Relaxed structures: amorphous SiO2/HfO2 with an oxide layer of 75% Al and 25% Yb

Each slab has the added oxide between SiO2 below and HfO2 above. Learned potentials melted, quenched and relaxed it. DFT then relaxed only its middle, for up to 12 steps.

A slab (Al6Hf24O108Si24Yb2), relaxed in r2SCAN:
164
Lattice="10.5 0 0 0 10.5 0 0 0 29" pbc="T T F"
O 2.17 0.05 5.416
O 4.675 0.869 5.441
O 9.89 1.242 5.375
O 7.197 1.579 5.618
O 4.207 8.718 5.778
O 5.341 3.475 5.896
Si 3.661 10.243 6.046
Si 0.76 0.581 6.069
Si 5.706 1.906 6.161
O 4.379 6.017 6.155
O 2.787 3.875 6.258
Si 8.631 1.666 6.369
Si 4.265 4.461 6.61
Si 4.683 7.5 6.768
O 0.191 9.733 6.775
O 0.354 4.46 6.926
O 1.183 1.843 6.994
O 8.65 3.185 6.958
O 6.298 7.531 7.03
Si 1.56 3.396 7.205
O 8.454 5.859 7.332
O 8.646 0.603 7.611
Si 9.352 4.511 7.561
O 3.704 10.429 7.671
O 5.608 1.663 7.778
Si 7.62 7.162 7.917
O 8.622 8.437 7.914
Si 9.533 9.768 7.918
O 3.813 7.754 8.124
O 4.452 4.374 8.234
Si 4.726 0.668 8.701
O 2.054 3.38 8.75
O 9.582 4.357 9.158
Si 3.284 4.287 9.384
O 7.056 6.902 9.447
O 10.11 9.889 9.418
O 5.601 10.002 9.398
O 2.797 5.82 9.596
Si 3.342 7.32 9.589
O 3.873 1.51 9.758
O 2.131 8.196 10.175
O 1.512 0.851 10.415
O 4.653 7.711 10.548
Si 9.4 4.329 10.74
Si 5.071 9.262 10.73
O 3.84 3.913 10.847
Si 0.21 10.484 10.786
Si 2.985 1.022 11.037
O 8.658 5.707 10.994
Si 7.17 6.277 10.962
O 6.12 5.064 11.25
O 8.531 3.112 11.346
O 3.748 10.059 11.347
O 5.816 2.311 11.39
O 9.629 0.864 11.561
Si 5.214 3.771 11.715
O 0.183 4.386 11.73
Si 1.609 8.116 11.734
O 0.681 6.833 11.879
O 0.626 9.386 11.886
O 6.105 9.616 11.903
Al 6.186 0.86 12.239
O 7.269 7.294 12.243
O 3.004 1.769 12.423
Si 8.954 1.999 12.448
Si 0.206 5.631 12.796
O 2.767 8.051 12.82
O 7.613 1.356 13.095
O 4.993 3.866 13.373
O 9.329 6.046 13.564
Si 7.967 6.959 13.718
Yb 4.216 9.163 13.662
O 5.322 0.703 13.764
O 9.772 2.533 13.751
O 1.269 5.247 13.954
Yb 3.531 1.957 14.416
O 6.869 6.051 14.443
O 8.29 8.293 14.618
Al 5.999 4.604 14.674
Al 6.53 1.578 14.804
O 2.971 10.392 14.916
O 7.184 3.298 14.991
O 2.012 3.035 15.28
Si 1.386 4.477 15.36
Hf 9.108 2.816 15.544
O 3.921 7.924 15.467
O 7.877 0.804 15.608
O 5.215 1.779 15.999
O 10.381 4.417 16.141
O 4.99 5.075 16.075
Al 3.765 6.389 16.329
Hf 8.127 9.447 16.25
O 2.21 5.454 16.406
Hf 2.991 9.373 16.576
O 10.031 1.705 16.773
O 6.601 8.607 17.019
O 2.141 7.748 17.59
O 9.551 9.541 17.701
O 4.245 10.307 17.754
O 4.563 6.784 17.914
O 1.578 10.197 17.906
Hf 5.653 1.626 17.965
O 6.821 3.27 17.963
O 10.127 7.006 17.955
O 4.183 3.237 18.066
Hf 5.629 4.781 18.1
Hf 0.627 5.241 18.08
Hf 0.616 1.468 18.343
O 7.227 0.479 18.36
O 1.251 3.343 18.364
Al 0.646 8.571 18.441
O 7.029 6.218 18.607
Al 6.104 7.885 18.556
O 2.175 5.402 19.348
Hf 8.771 6.818 19.486
Hf 3.268 7.081 19.51
Hf 8.559 10.133 19.474
Hf 3.002 3.464 19.567
O 7.469 8.447 19.621
Hf 3.301 10.375 19.567
O 2.236 1.53 19.707
O 9.95 5.158 19.742
O 9.916 1.185 19.827
O 4.823 8.451 19.829
O 4.823 1.333 19.886
O 4.669 4.974 19.919
O 10.033 8.524 19.943
O 2.128 8.659 19.863
O 3.59 3.242 21.564
O 8.841 3.235 21.56
O 8.835 6.745 21.561
O 3.583 6.751 21.568
O 3.581 10.249 21.565
O 8.831 10.246 21.559
O 0.868 3.243 21.752
O 6.117 3.244 21.752
O 0.861 6.745 21.759
O 6.109 6.746 21.762
O 0.859 10.246 21.759
O 6.109 10.245 21.761
Hf 4.996 1.496 22.047
Hf 10.246 1.495 22.044
Hf 5.001 4.993 22.049
Hf 10.252 4.991 22.043
Hf 10.246 8.496 22.045
Hf 4.994 8.497 22.053
Hf 2.333 3.243 23.147
Hf 7.585 3.24 23.143
Hf 7.584 6.743 23.146
Hf 2.329 10.246 23.149
Hf 7.582 10.244 23.145
Hf 2.332 6.745 23.15
O 3.625 1.496 23.522
O 8.875 1.49 23.518
O 3.628 4.994 23.518
O 8.879 4.99 23.512
O 3.623 8.501 23.525
O 8.875 8.495 23.516
O 1.182 1.499 23.574
O 6.434 1.497 23.573
O 1.188 4.993 23.573
O 6.44 4.992 23.573
O 1.182 8.496 23.573
O 6.435 8.494 23.576

A slab (Al6Hf24O108Si24Yb2), relaxed in r2SCAN:
164
Lattice="10.5 0 0 0 10.5 0 0 0 29" pbc="T T F"
O 2.688 8.373 5.377
O 5.634 8.903 5.417
O 8.114 7.74 5.474
O 8.917 5.226 5.709
O 0.233 7.231 5.699
O 9.83 2.774 5.922
O 2.514 5.866 6.047
O 7.098 3.295 6.126
Si 9.237 6.753 6.137
Si 4.132 8.754 6.079
O 1.936 1.716 6.198
Si 1.753 7.309 6.225
Si 7.04 8.724 6.221
O 4.581 2.198 6.387
Si 8.638 3.799 6.423
O 4.945 4.82 6.368
O 7.721 10.191 6.44
Si 0.407 1.832 6.749
O 3.812 10.216 6.687
O 10.269 0.332 6.793
Si 5.612 3.394 6.791
Si 3.354 1.25 6.898
Si 3.883 5.871 6.942
O 4.424 7.41 6.967
Si 8.854 0.055 7.553
O 6.888 8.104 7.743
O 9.16 6.843 7.76
O 1.863 7.658 7.844
O 8.757 3.938 8.05
O 0.353 2.418 8.287
O 8.46 1.379 8.403
O 5.71 3.415 8.395
O 3.043 1.366 8.467
O 3.432 5.638 8.497
Si 8.254 7.881 8.615
O 9.001 9.326 8.597
Si 9.342 2.672 8.881
Si 2.546 6.866 9.122
O 5.883 0.956 9.633
O 3.605 7.996 9.602
Si 5.586 2.562 9.779
Si 2.9 1.452 10.087
O 8.329 7.616 10.223
O 4.09 2.556 10.428
O 1.624 6.488 10.409
O 9.311 2.924 10.469
O 3.17 10.442 10.667
O 1.514 1.819 10.798
O 6.696 3.21 10.794
O 7.743 10.1 10.77
Si 6.221 0.027 10.941
Si 3.741 8.954 10.876
O 5.326 9.182 11.117
Si 8.637 8.855 11.305
O 10.068 9.58 11.531
Si 8.108 3.264 11.589
Yb 10.493 1.055 11.948
Si 1.891 6.843 11.995
O 2.92 8.116 12.028
O 6.124 0.944 12.252
O 8.235 4.602 12.445
O 8.603 1.999 12.556
O 2.57 5.515 12.692
O 8.001 8.369 12.73
O 0.544 7.121 12.835
O 3.835 3.158 13.073
Si 2.653 4.143 13.536
Hf 5.189 1.907 13.637
O 1.318 3.232 13.735
O 4.139 0.204 13.879
O 5.267 8.164 14.004
O 6.849 3.12 14.142
Al 8.088 4.689 14.227
Hf 7.098 7.528 14.214
Al 8.314 2.115 14.328
O 8.951 6.325 14.313
Si 10.437 7.028 14.364
O 9.993 1.086 14.489
Si 4.195 9.279 14.624
O 2.794 8.511 14.81
Al 0.316 2.647 15.034
O 9.271 3.512 14.976
O 10.146 8.533 14.962
O 3.165 4.574 15.071
O 6.823 5.623 15.244
O 0.937 6.212 15.316
O 7.431 8.834 15.648
Hf 9.076 10.02 15.596
O 7.646 1.158 15.697
O 4.978 2.044 15.686
Yb 2.921 6.739 15.738
O 4.75 9.557 16.147
Hf 3.328 2.995 16.35
O 1.355 2.303 16.435
O 5.003 6.963 16.795
Hf 6.424 2.084 17.093
Hf 6.32 5.563 17.227
O 5.054 3.847 17.343
Hf 6.033 8.8 17.341
O 9.117 10.188 17.488
O 3.377 1.334 17.62
O 7.683 3.681 17.657
O 2.038 7.265 17.744
O 2.602 4.268 17.837
O 7.47 7.139 17.803
O 6.105 0.326 18.006
Al 1.609 1.486 18.209
O 1.293 10.198 18.204
Al 1.553 5.6 18.447
Si 1.503 8.636 18.594
O 10.369 5.247 18.715
O 10.476 2.016 18.855
O 0.045 8.164 19.059
O 4.98 8.739 19.068
Hf 4.39 0.591 19.225
Hf 9.055 3.694 19.167
O 5.107 5.76 19.163
Hf 9.308 0.325 19.3
Hf 4.129 4.006 19.273
Hf 8.852 7.191 19.28
O 5.293 2.315 19.359
Al 4.072 7.258 19.593
O 8.1 1.86 19.708
O 2.638 1.899 19.78
O 8.019 5.377 19.803
O 2.688 5.689 19.818
O 2.636 8.642 19.768
O 8.102 9.015 19.781
O 3.927 0.206 21.391
O 9.176 0.208 21.39
O 3.922 3.716 21.388
O 9.173 3.708 21.39
O 3.928 7.208 21.388
O 9.177 7.211 21.387
O 1.4 0.21 21.585
O 6.65 0.208 21.582
O 1.397 3.709 21.585
O 6.647 3.709 21.584
O 1.403 7.211 21.58
O 6.652 7.211 21.587
Hf 2.513 1.96 21.875
Hf 7.764 1.96 21.874
Hf 2.516 5.46 21.872
Hf 7.764 5.46 21.873
Hf 2.519 8.96 21.874
Hf 7.769 8.96 21.875
Hf 5.184 0.208 22.972
Hf 10.431 0.207 22.974
Hf 5.176 3.71 22.972
Hf 10.427 3.708 22.974
Hf 5.181 7.209 22.974
Hf 10.434 7.209 22.969
O 3.887 1.965 23.343
O 9.136 1.96 23.347
O 3.884 5.463 23.349
O 9.137 5.462 23.345
O 3.892 8.959 23.348
O 9.143 8.961 23.348
O 1.077 1.958 23.401
O 6.327 1.958 23.397
O 1.077 5.46 23.395
O 6.326 5.458 23.398
O 1.084 8.958 23.397
O 6.333 8.961 23.399

A slab (Al6Hf24O108Si24Yb2), relaxed in r2SCAN:
164
Lattice="10.5 0 0 0 10.5 0 0 0 29" pbc="T T F"
O 8.064 9.692 5.331
O 6.904 7.275 5.572
O 8.141 2.042 5.772
O 1.685 6.778 5.842
O 9.667 7.594 5.846
O 1.143 9.414 5.836
O 4.306 6.373 5.968
Si 8.178 8.204 6.036
O 1.596 1.596 6.15
O 2.412 4.269 6.21
Si 8.206 0.493 6.326
Si 0.683 7.931 6.37
O 10.346 3.455 6.524
Si 2.838 5.842 6.495
Si 5.647 7.048 6.624
Si 0.858 0.258 6.718
O 9.749 0.4 6.84
Si 1.409 3.101 6.783
Si 8.802 3.103 6.849
O 8.108 4.556 7.024
O 6.993 0.261 7.42
O 5.395 8.51 7.354
O 7.948 8.412 7.657
O 6.148 6.028 7.772
O 0.767 7.976 8
O 2.857 6.079 8.089
Si 6.639 9.309 8.089
O 8.52 2.298 8.245
O 1.36 10.481 8.241
Si 7.375 5.182 8.341
O 1.627 2.932 8.37
O 4.056 4.022 8.813
Si 0.899 9.18 9.091
O 6.852 3.969 9.275
Si 3.482 5.45 9.443
O 8.283 6.062 9.354
Si 7.514 2.525 9.54
Si 2.721 3.322 9.487
O 6.495 9.299 9.673
O 2.327 8.636 9.834
O 6.138 1.701 9.942
O 4.113 0.065 10.046
O 2.217 4.706 10.228
O 10.431 9.443 10.352
O 3.336 2.301 10.531
O 4.448 6.092 10.55
Si 4.706 1.427 10.706
O 8.572 2.594 10.73
Si 8.102 6.284 10.929
Si 3.274 9.453 10.859
Si 6.223 8.877 11.212
O 6.837 7.295 11.278
O 9.535 6.779 11.421
O 4.598 8.68 11.542
O 7.52 5.008 11.84
Si 0.461 9.776 11.886
O 2.095 10.07 11.885
Al 8.331 3.331 12.244
Hf 5.486 5.791 12.235
O 7.09 9.772 12.183
O 4.883 1.339 12.303
O 9.878 0.239 12.539
Si 9.959 7.107 12.941
O 0.487 8.392 12.858
O 7.409 2.004 12.991
Al 8.185 0.322 13.054
O 5.149 4.107 13.055
O 9.635 3.6 13.307
O 0.288 5.911 13.626
Hf 5.607 2.358 13.834
O 5.5 6.926 13.803
O 8.676 7.383 13.842
Si 10.324 4.547 14.37
O 8.139 0.074 14.785
Yb 1.587 8.54 14.923
O 2.372 6.7 15.086
O 1.036 3.871 15.159
O 5.382 0.906 15.3
O 2.557 10.244 15.343
O 6.886 2.972 15.426
Si 5.401 7.082 15.411
O 9.145 5 15.501
O 3.233 2.465 15.697
Hf 8.712 7.068 15.833
Al 3.723 0.787 15.952
O 4.355 8.161 16.022
O 10.223 8.348 16.036
O 4.902 5.664 16.084
O 6.823 7.549 16.109
Hf 7.304 1.01 16.179
Si 2.105 3.439 16.282
Al 8.008 3.897 16.418
Al 3.105 6.428 16.596
O 8.825 2.377 16.942
O 2.752 4.657 17.171
O 1.276 2.723 17.543
O 7.217 5.008 17.522
O 1.698 7.244 17.73
O 6.624 10.327 17.659
O 4.069 0.407 17.786
O 9.144 6.859 17.793
O 9.141 10.234 17.894
O 1.105 10.319 17.927
O 5.162 2.891 17.951
Yb 5.04 8.806 17.964
Hf 10.239 1.393 18.14
Hf 5.207 4.907 18.088
O 4.201 6.74 18.168
Hf 10.385 8.489 18.157
Si 4.794 1.587 18.795
Hf 2.193 3.571 19.365
Hf 7.911 6.459 19.406
Hf 7.677 10.102 19.401
Hf 2.371 10.382 19.427
Hf 2.595 6.846 19.456
O 3.517 8.79 19.473
O 8.765 1.712 19.578
O 3.652 4.831 19.596
O 8.858 8.433 19.636
O 3.415 1.775 19.663
O 6.323 8.568 19.723
O 5.99 1.186 19.814
O 6.203 5.35 19.817
O 0.879 1.645 19.86
O 8.947 4.902 19.852
O 1.108 5.125 19.868
O 1.046 8.561 19.883
Al 8.657 3.29 20.249
O 2.111 3.318 21.485
O 7.367 3.315 21.494
O 2.116 6.814 21.485
O 7.367 6.808 21.49
O 2.111 10.311 21.485
O 7.361 10.317 21.492
O 4.837 3.314 21.679
O 10.088 3.318 21.689
O 4.839 6.814 21.687
O 10.088 6.818 21.682
O 4.835 10.317 21.687
O 10.081 10.314 21.677
Hf 0.697 1.564 21.965
Hf 5.952 1.566 21.976
Hf 0.702 5.068 21.971
Hf 5.954 5.063 21.973
Hf 0.701 8.568 21.967
Hf 5.95 8.565 21.973
Hf 3.364 3.314 23.069
Hf 8.615 3.315 23.08
Hf 3.364 6.813 23.073
Hf 8.617 6.814 23.075
Hf 3.361 10.314 23.072
Hf 8.615 10.313 23.074
O 2.065 1.564 23.438
O 2.066 5.069 23.448
O 2.068 8.566 23.442
O 7.32 8.564 23.444
O 4.506 1.569 23.497
O 7.318 1.568 23.453
O 9.76 1.56 23.493
O 4.508 5.06 23.492
O 7.318 5.064 23.451
O 9.762 5.069 23.498
O 4.509 8.563 23.498
O 9.762 8.567 23.495

A slab (Al6Hf24O108Si24Yb2), relaxed in r2SCAN:
164
Lattice="10.5 0 0 0 10.5 0 0 0 29" pbc="T T F"
O 3.106 8.949 5.401
O 0.48 10.253 5.43
O 5.95 8.423 5.552
O 4.925 0.256 5.881
O 8.492 9.428 5.989
O 8.967 1.576 6.13
Si 4.584 9.181 6.079
Si 1.683 9.349 6.124
O 7.892 6.78 6.227
Si 9.61 0.079 6.308
Si 7.364 8.308 6.396
O 0.907 7.991 6.517
O 6.48 2.259 6.644
O 8.209 4.13 6.82
O 10.202 5.732 6.94
Si 5.309 1.259 7.085
Si 8.014 2.541 7.052
Si 8.597 5.654 7.171
O 2.145 10.183 7.436
O 3.987 2.076 7.454
Si 0.682 6.831 7.596
O 4.511 8.769 7.673
O 10.131 0.107 7.866
O 2.105 6.207 7.967
O 7.072 8.589 7.98
O 5.833 0.377 8.348
Si 1.116 0.447 8.429
O 1.533 2.036 8.414
O 8.243 2.182 8.624
Si 5.747 9.278 8.618
Si 3.064 2.583 8.652
O 3.358 4.165 8.72
O 8.265 6.064 8.721
O 0.012 7.313 9
Si 2.675 5.5 9.287
O 4.077 6.288 9.769
Si 9.155 6.885 9.796
O 1.149 10.287 9.896
O 3.513 2.018 10.077
O 5.328 9.152 10.177
Si 8.31 2.067 10.268
O 1.726 5.317 10.578
O 9.111 8.29 10.67
O 9.713 1.345 10.762
O 7.026 1.334 10.932
O 8.3 3.514 10.956
O 6.128 4.988 11.03
O 8.923 5.898 11.05
Si 0.528 0.509 11.206
Si 4.932 6.109 11.158
Si 7.701 4.883 11.554
Si 3.294 1.89 11.669
O 5.858 7.318 11.734
O 1.156 7.471 11.789
Si 5.413 8.862 11.803
O 1.768 1.285 11.855
Si 10.172 8.175 11.891
O 4.57 0.954 12.045
Si 2.031 6.074 12.027
O 3.663 6.112 12.196
O 0.064 9.777 12.249
Si 6.187 0.936 12.278
O 6.524 9.836 12.447
O 3.374 3.219 12.545
O 4.125 8.953 12.835
O 7.758 5.135 13.126
O 9.601 7.632 13.305
O 1.601 5.306 13.354
O 6.483 1.739 13.614
Al 2.459 3.863 13.867
Al 8.812 6.121 14.077
O 1.106 2.756 14.162
O 2.321 10.491 14.25
Si 3.408 9.253 14.263
Yb 0.532 9.141 14.38
O 2.345 8.026 14.58
O 8.945 2.095 14.821
Al 10.157 3.352 14.918
O 9.822 5.009 14.978
Al 7.2 1.92 15.151
O 8.158 7.059 15.428
O 3.185 3.522 15.528
O 4.247 9.508 15.622
Yb 2.029 1.62 15.729
O 0.296 7.502 15.883
O 0.168 10.433 15.985
O 3.597 6.224 16.106
Al 2.076 7.062 16.128
O 7.662 0.458 16.188
Al 9.393 1.146 16.288
O 6.803 3.18 16.288
Si 9.321 7.175 16.487
O 0.182 2.613 16.567
Hf 3.675 4.628 17.212
O 2.153 8.367 17.46
O 9.06 8.517 17.48
O 1.724 5.76 17.583
O 9.383 6.015 17.638
O 5.792 8.39 17.617
Hf 4.046 9.427 17.594
O 2.208 0.44 17.668
O 5.582 5.644 17.738
O 5.489 0.363 17.79
Hf 7.278 9.768 17.887
O 9.312 0.591 18.017
Hf 6.89 4.136 17.97
Hf 0.476 9.655 18.007
O 2.256 3.306 18.141
O 8.899 3.572 18.119
Hf 0.315 4.248 18.134
O 4.961 3.212 18.269
Hf 5.639 7.004 19.192
Hf 5.532 1.639 19.313
Hf 2.002 1.678 19.317
Hf 2.159 6.954 19.267
O 0.349 8.105 19.328
O 3.872 8.183 19.273
Hf 8.926 2 19.404
Hf 9.036 7.056 19.371
O 7.415 8.218 19.437
O 0.28 2.813 19.598
O 7.114 2.886 19.59
O 0.582 0.233 19.734
O 7.306 0.394 19.656
O 3.721 5.667 19.668
O 7.379 5.669 19.689
O 3.771 0.699 19.791
O 0.331 5.558 19.783
O 2.072 1.543 21.392
O 5.574 1.542 21.396
O 9.074 1.543 21.395
O 2.075 6.794 21.401
O 5.574 6.79 21.399
O 9.077 6.794 21.398
O 2.077 4.267 21.591
O 5.576 4.264 21.592
O 9.077 4.267 21.596
O 2.077 9.515 21.594
O 5.577 9.514 21.59
O 9.075 9.515 21.592
Hf 0.325 0.13 21.877
Hf 3.828 0.128 21.876
Hf 7.327 0.13 21.879
Hf 0.326 5.382 21.883
Hf 3.827 5.381 21.881
Hf 7.327 5.379 21.88
Hf 2.076 2.792 22.978
Hf 5.575 2.792 22.982
Hf 9.076 2.792 22.982
Hf 2.075 8.044 22.986
Hf 5.576 8.043 22.982
Hf 9.075 8.043 22.983
O 0.326 1.497 23.349
O 3.826 1.496 23.346
O 7.327 1.496 23.353
O 0.329 3.937 23.405
O 3.826 3.938 23.406
O 7.325 3.937 23.407
O 0.325 6.748 23.357
O 3.827 6.747 23.354
O 7.326 6.747 23.352
O 0.325 9.191 23.405
O 3.827 9.189 23.406
O 7.324 9.188 23.407

A slab (Al6Hf24O108Si24Yb2), relaxed in r2SCAN:
164
Lattice="10.5 0 0 0 10.5 0 0 0 29" pbc="T T F"
O 5.563 3.87 5.385
O 8.309 4.967 5.399
O 2.836 3.386 5.619
O 0.028 6.51 5.659
O 0.514 9.245 5.774
O 0.252 3.848 5.883
O 1.137 1.319 6.077
Si 7.028 4.199 6.087
Si 9.777 5.136 6.121
O 6.629 0.207 6.279
O 9.182 0.542 6.298
O 7.637 2.713 6.295
Si 4.324 3.213 6.261
O 4.456 1.588 6.39
Si 1.472 2.885 6.356
O 4.326 9.26 6.439
Si 0.607 7.782 6.489
Si 0.201 0.11 6.61
Si 5.103 0.162 6.831
Si 7.81 1.194 6.795
O 2.194 7.564 6.807
O 6.644 5.121 7.382
Si 3.623 8.075 7.378
O 4.559 6.758 7.591
O 4.365 4.037 7.684
O 9.522 5.233 7.708
O 10.154 7.907 7.812
O 1.792 2.909 7.947
Si 5.218 5.362 8.15
O 0.399 10.289 8.231
O 5.194 0.178 8.439
O 7.838 1.337 8.397
O 3.38 8.829 8.803
Si 10.381 8.952 9.044
Si 9.385 4.89 9.252
Si 1.029 3.01 9.394
O 10.264 1.985 9.481
O 8.345 3.683 9.538
Si 4.652 9.583 9.489
Si 8.622 2.073 9.608
O 5.879 8.493 9.597
O 0.393 4.473 9.703
O 5.628 5.728 9.685
O 8.903 8.824 9.834
O 8.884 6.191 10.007
O 0.896 8.612 10.27
Si 5.707 7.149 10.487
O 2.132 2.776 10.554
Si 8.69 7.54 10.828
O 8.069 1.408 10.928
O 4.178 10.283 10.853
O 4.472 7.367 11.403
O 7.137 7.221 11.482
Si 0.801 8.117 11.853
O 9.735 7.624 12.037
Si 2.627 2.942 12.063
O 3.973 3.846 12.246
O 1.89 7.043 12.252
Si 4.18 0.291 12.377
Al 7.497 1.054 12.466
O 3.12 1.494 12.574
O 5.724 0.552 12.807
O 0.962 9.379 12.897
O 1.501 3.591 13.067
Al 6.759 6.784 13.322
Yb 3.699 7.291 13.271
O 8.114 10.129 13.297
O 5.381 5.689 13.361
O 3.502 9.7 13.414
O 7.7 2.421 13.531
Si 4.559 4.357 13.669
O 5.779 8.168 13.801
Si 1.96 9.587 14.154
O 8.058 6.364 14.292
O 5.403 3.325 14.542
Si 1.605 4.434 14.464
O 3.224 4.897 14.514
Hf 6.738 9.719 14.502
Si 6.853 2.623 14.844
O 0.853 5.83 14.765
O 2.427 8.182 14.915
O 1.413 0.277 15.068
O 6.328 1.101 15.416
O 1.141 3.353 15.649
Yb 9.194 6.627 15.93
Al 1.791 1.67 16.031
O 3.476 1.654 16.035
Al 1.537 7.027 16.02
O 7.539 3.304 16.113
O 7.453 8.807 16.068
O 0.214 8.216 16.192
Al 5.006 1.297 16.548
O 0.633 5.845 17.227
O 2.672 7.226 17.414
O 8.738 5.157 17.628
Hf 0.428 3.915 17.738
O 5.257 10.383 17.655
O 1.255 1.894 17.762
O 5.402 2.506 17.768
O 8.929 7.716 17.88
O 5.529 7.779 17.864
O 8.967 10.258 17.878
O 5.515 4.879 18.012
Hf 0.096 9 17.996
O 2.036 9.824 17.959
Hf 7.296 3.722 18.062
O 2.421 4.315 18.058
Hf 7.264 8.869 18.052
Hf 3.793 8.728 18.197
O 9.326 2.747 18.396
Al 4.067 3.754 18.499
Hf 2.061 6.131 19.139
Hf 2.106 0.86 19.286
Hf 9.05 6.295 19.326
Hf 5.452 1.097 19.38
Hf 8.871 1.076 19.352
O 3.666 2.201 19.43
Hf 5.563 6.344 19.384
O 0.452 7.533 19.363
O 7.148 2.207 19.48
O 7.301 7.449 19.606
O 0.285 4.881 19.688
O 3.716 7.434 19.667
O 7.146 10.215 19.719
O 0.235 0.031 19.761
O 7.373 4.951 19.821
O 3.813 10.166 19.791
O 3.872 4.949 19.876
O 2.021 0.872 21.435
O 5.526 0.87 21.434
O 9.024 0.874 21.436
O 2.03 6.122 21.449
O 5.529 6.122 21.449
O 9.031 6.127 21.455
O 2.025 3.596 21.64
O 5.528 3.595 21.637
O 9.027 3.599 21.643
O 2.029 8.843 21.632
O 5.527 8.841 21.633
O 9.028 8.845 21.641
Hf 0.278 4.713 21.936
Hf 3.777 4.711 21.929
Hf 7.277 4.713 21.934
Hf 0.279 9.961 21.917
Hf 3.778 9.959 21.915
Hf 7.277 9.958 21.919
Hf 2.024 2.121 23.023
Hf 5.525 2.121 23.022
Hf 9.024 2.121 23.024
Hf 2.031 7.376 23.03
Hf 5.528 7.374 23.031
Hf 9.03 7.378 23.037
O 0.273 0.826 23.392
O 3.776 0.828 23.387
O 7.274 0.826 23.391
O 0.285 6.08 23.412
O 3.781 6.079 23.404
O 7.278 6.079 23.409
O 0.275 3.267 23.458
O 3.775 3.268 23.452
O 7.274 3.268 23.456
O 0.282 8.524 23.451
O 3.779 8.524 23.451
O 7.276 8.522 23.452

A slab (Al6Hf24O108Si24Yb2), relaxed in r2SCAN:
164
Lattice="10.5 0 0 0 10.5 0 0 0 29" pbc="T T F"
O 8.124 0.929 5.388
O 7.974 6.078 5.531
O 9.106 3.44 5.588
O 7.489 8.835 5.605
O 5.513 0.102 5.701
O 0.269 1.223 5.66
Si 9.298 1.867 6.026
Si 7.098 10.354 6.049
O 2.879 0.58 6.2
O 4.642 2.486 6.292
Si 8.251 4.642 6.31
O 5.643 7.14 6.325
Si 7.268 7.373 6.285
O 6.774 4.021 6.51
O 4.247 4.987 6.547
O 1.047 9.253 6.464
Si 1.318 0.357 6.58
Si 4.408 0.924 6.584
O 2.831 7.26 6.644
Si 5.257 3.793 6.979
Si 4.265 6.544 6.967
Si 1.547 7.996 7.37
O 9.171 1.807 7.646
O 7.22 0.104 7.661
O 9.016 5.047 7.699
O 0.276 7.023 7.653
O 8.074 7.434 7.718
O 1.049 0.831 8.117
O 4.71 0.629 8.174
Si 9.333 6.546 8.273
O 5.75 8.758 8.478
O 5.366 3.629 8.591
O 4.401 6.579 8.589
Si 6.03 10.327 8.715
Si 10.263 1.562 8.798
O 2.059 8.61 8.778
O 2.837 3.448 9.151
O 0.213 2.985 9.403
Si 5.177 7.635 9.493
Si 4.328 3.399 9.85
O 9.59 0.631 9.898
O 9.187 6.452 9.881
Si 1.538 3.514 10.168
O 6.524 7.063 10.237
O 6.252 0.141 10.278
Si 2.538 8.758 10.344
O 1.335 5.083 10.541
O 4.087 8.187 10.533
O 8.579 8.84 10.523
Si 8.07 7.329 10.617
O 4.377 2.086 10.791
O 4.568 4.69 10.874
O 2.617 10.245 10.932
O 1.536 7.699 11.079
Si 9.259 10.2 11.122
O 1.8 2.579 11.456
Al 2.999 1.312 11.622
Si 1.474 6.203 11.703
Si 6.559 10.452 11.838
O 0.031 9.979 12.038
O 8.105 0.324 12.069
O 7.985 6.885 12.238
O 6.212 8.904 12.268
Si 4.266 5.185 12.379
O 2.872 5.985 12.514
O 0.26 6.025 12.73
O 5.426 6.29 12.83
Si 6.511 7.45 12.882
O 5.827 0.865 12.964
O 3.172 1.19 13.515
O 4.209 4.006 13.454
Al 9.402 6.661 13.516
Si 0.25 9.433 13.548
O 1.762 8.957 13.672
O 9.646 8.323 13.889
Al 3.704 2.654 14.338
O 6.945 7.695 14.421
O 0.012 0.205 14.604
Si 6.004 0.736 14.569
O 8.721 5.688 14.788
Yb 3.067 9.894 14.848
O 7.524 0.295 15.01
O 5.265 2.038 15.228
O 5.31 9.856 15.152
Al 7.073 9.069 15.599
O 5.876 4.674 15.759
Hf 7.165 6.06 15.849
O 2.868 3.127 15.873
Hf 9.372 0.585 16.082
O 2.304 7.849 16.157
O 8.565 2.463 16.287
O 8.685 9.087 16.478
Yb 2.304 5.708 16.557
O 2.277 0.179 16.689
O 6.298 7.837 16.734
Hf 5.205 3.262 17.001
Al 2.236 1.958 17.14
O 0.391 2.164 17.256
O 0.458 5.018 17.549
Hf 9.344 3.589 17.606
O 3.954 4.83 17.649
O 7.888 5.276 17.591
O 10.454 10.209 17.749
O 4.069 1.771 17.785
Hf 1.85 8.875 17.76
O 7.173 10.422 17.875
O 6.552 2.684 18.342
Al 9.124 8.972 18.295
O 3.898 9.337 18.256
Hf 5.88 8.856 18.384
O 2.392 6.906 18.502
O 0.061 7.865 18.58
O 7.797 7.937 18.972
O 2.058 1.927 19.071
O 9.151 2.306 19.2
Hf 3.646 0.586 19.312
Hf 0.281 1.037 19.269
Hf 7.366 1.182 19.338
Hf 0.502 6.052 19.308
O 5.391 7.192 19.333
Hf 3.9 5.796 19.396
Hf 7.275 6.056 19.38
O 9.162 5.163 19.801
O 1.908 10.023 19.771
O 9.052 10.218 19.811
O 5.658 4.813 19.885
O 2.089 4.917 19.939
O 5.608 10.453 19.867
O 0.33 0.889 21.478
O 3.83 0.896 21.474
O 7.33 0.896 21.476
O 0.334 6.138 21.481
O 3.831 6.147 21.479
O 7.329 6.148 21.482
O 0.332 3.613 21.672
O 3.831 3.621 21.675
O 7.334 3.622 21.669
O 0.331 8.863 21.663
O 3.832 8.869 21.677
O 7.33 8.87 21.675
Hf 2.081 4.734 21.964
Hf 5.582 4.738 21.96
Hf 9.084 4.736 21.963
Hf 2.079 9.983 21.956
Hf 5.58 9.986 21.962
Hf 9.081 9.985 21.957
Hf 0.33 2.145 23.063
Hf 3.83 2.148 23.06
Hf 7.331 2.152 23.059
Hf 0.331 7.4 23.061
Hf 3.83 7.398 23.065
Hf 7.33 7.401 23.066
O 2.079 0.853 23.428
O 5.578 0.858 23.431
O 9.079 0.855 23.43
O 2.083 6.105 23.436
O 5.579 6.107 23.434
O 9.081 6.107 23.434
O 2.079 3.295 23.492
O 5.583 3.298 23.484
O 9.081 3.297 23.489
O 2.075 8.547 23.487
O 5.581 8.549 23.493
O 9.084 8.55 23.486
